Relaxed surfaces of TiNiSb (F-43m)

Miller indices refer to the conventional cell with roughly a = 5.9 Å. A slab's termination, or an adsorbate's site, needn't be the most stable one. Unless it was free, the lattice is the bulk crystal's, which may come from another functional.

A (111) slab (5 Ni, 5 Sb and 5 Ti atoms), relaxed in PBEsol with the first 7 atoms held:
15
Lattice="4.1519 0 0 -2.0759 3.5956 0 0 0 29.9549" pbc="T T F"
Ni 0 0 11.587
Ti 0 2.397 12.435
Sb 0 0 14.13
Ni 0 2.397 14.977
Ti 2.076 1.199 15.825
Sb 0 2.397 17.52
Ni 2.076 1.199 18.367
Sb 0 2.397 7.283
Ni 2.076 1.199 8.251
Ti 0 0 8.979
Sb 2.076 1.199 10.72
Ti 0 0 19.258
Sb 2.076 1.199 20.92
Ni 0 0 21.818
Ti 0 2.397 22.391

A (110) slab (7 Ni, 7 Sb and 7 Ti atoms), relaxed in PBEsol:
21
Lattice="4.1519 0 0 0 5.8716 0 0 0 27.1556" pbc="T T F"
Sb 0 3.017 7.153
Ti 0 0.068 7.471
Ni 2.076 1.475 7.509
Ti 2.076 2.921 9.381
Ni 0 4.377 9.427
Sb 2.076 5.832 9.442
Ni 2.076 1.454 11.504
Sb 0 2.916 11.485
Ti 0 5.864 11.502
Ti 2.076 2.918 13.578
Ni 0 4.376 13.578
Sb 2.076 5.851 13.578
Ni 2.076 1.454 15.652
Sb 0 2.916 15.671
Ti 0 5.864 15.653
Ni 0 4.377 17.728
Sb 2.076 5.832 17.714
Ti 2.076 2.921 17.774
Ni 2.076 1.475 19.646
Ti 0 0.068 19.685
Sb 0 3.017 20.003

A (331) slab (10 Ni, 10 Sb and 10 Ti atoms), relaxed in PBEsol with the first 12 atoms held:
30
Lattice="4.1519 0 0 2.0759 9.0488 0 0 0 27.4969" pbc="T T F"
Sb 4.152 3.81 11.391
Ni 2.076 2.381 11.728
Ti 4.152 0.953 12.065
Sb 2.076 7.144 12.738
Ni 4.152 5.715 13.075
Ti 2.076 4.286 13.412
Sb 2.076 1.429 14.085
Ni 0 0 14.422
Ti 4.152 7.62 14.759
Sb 4.152 4.763 15.432
Ni 2.076 3.334 15.769
Ti 4.152 1.905 16.106
Sb 4.152 2.852 7.295
Ni 2.076 1.475 7.906
Ti 4.152 0.102 8.153
Sb 2.076 6.292 8.512
Ni 4.152 4.802 9.056
Ti 2.076 3.433 9.332
Sb 2.076 0.452 10.095
Ni 2.076 8.078 10.407
Ti 4.152 6.629 10.67
Sb 2.076 8.077 16.783
Ni 4.152 6.66 17.107
Ti 2.076 5.24 17.468
Sb 2.076 2.305 18.115
Ni 4.152 0.885 18.488
Ti 4.152 8.525 18.748
Ni 2.076 4.292 19.619
Sb 4.152 5.846 19.635
Ti 4.152 3.012 19.834

A (100) slab (10 Ni, 10 Sb and 10 Ti atoms), relaxed in PBEsol:
30
Lattice="5.8716 0 0 0 5.8716 0 0 0 29.3791" pbc="T T F"
Ni 1.468 4.404 7.776
Sb 3.065 0.129 8.622
Sb 5.742 2.807 8.622
Ti 2.904 2.967 8.989
Ti 0.032 5.84 8.989
Ni 1.468 1.468 10.315
Ni 4.404 4.404 10.315
Ti 0.006 2.943 11.679
Ti 2.929 5.864 11.679
Sb 2.934 2.937 11.797
Sb 0.002 5.871 11.797
Ni 4.404 1.468 13.245
Ni 1.468 4.404 13.257
Ti 0.001 0 14.69
Sb 2.939 0 14.69
Ti 2.935 2.936 14.69
Sb 5.869 2.936 14.69
Ni 1.468 1.468 16.122
Ni 4.404 4.404 16.134
Sb 0.002 0.001 17.582
Sb 2.934 2.935 17.582
Ti 2.929 0.008 17.7
Ti 0.006 2.928 17.7
Ni 4.404 1.468 19.064
Ni 1.468 4.404 19.064
Ti 0.032 0.032 20.39
Ti 2.904 2.904 20.39
Sb 5.742 3.065 20.757
Sb 3.065 5.743 20.757
Ni 1.468 1.468 21.603
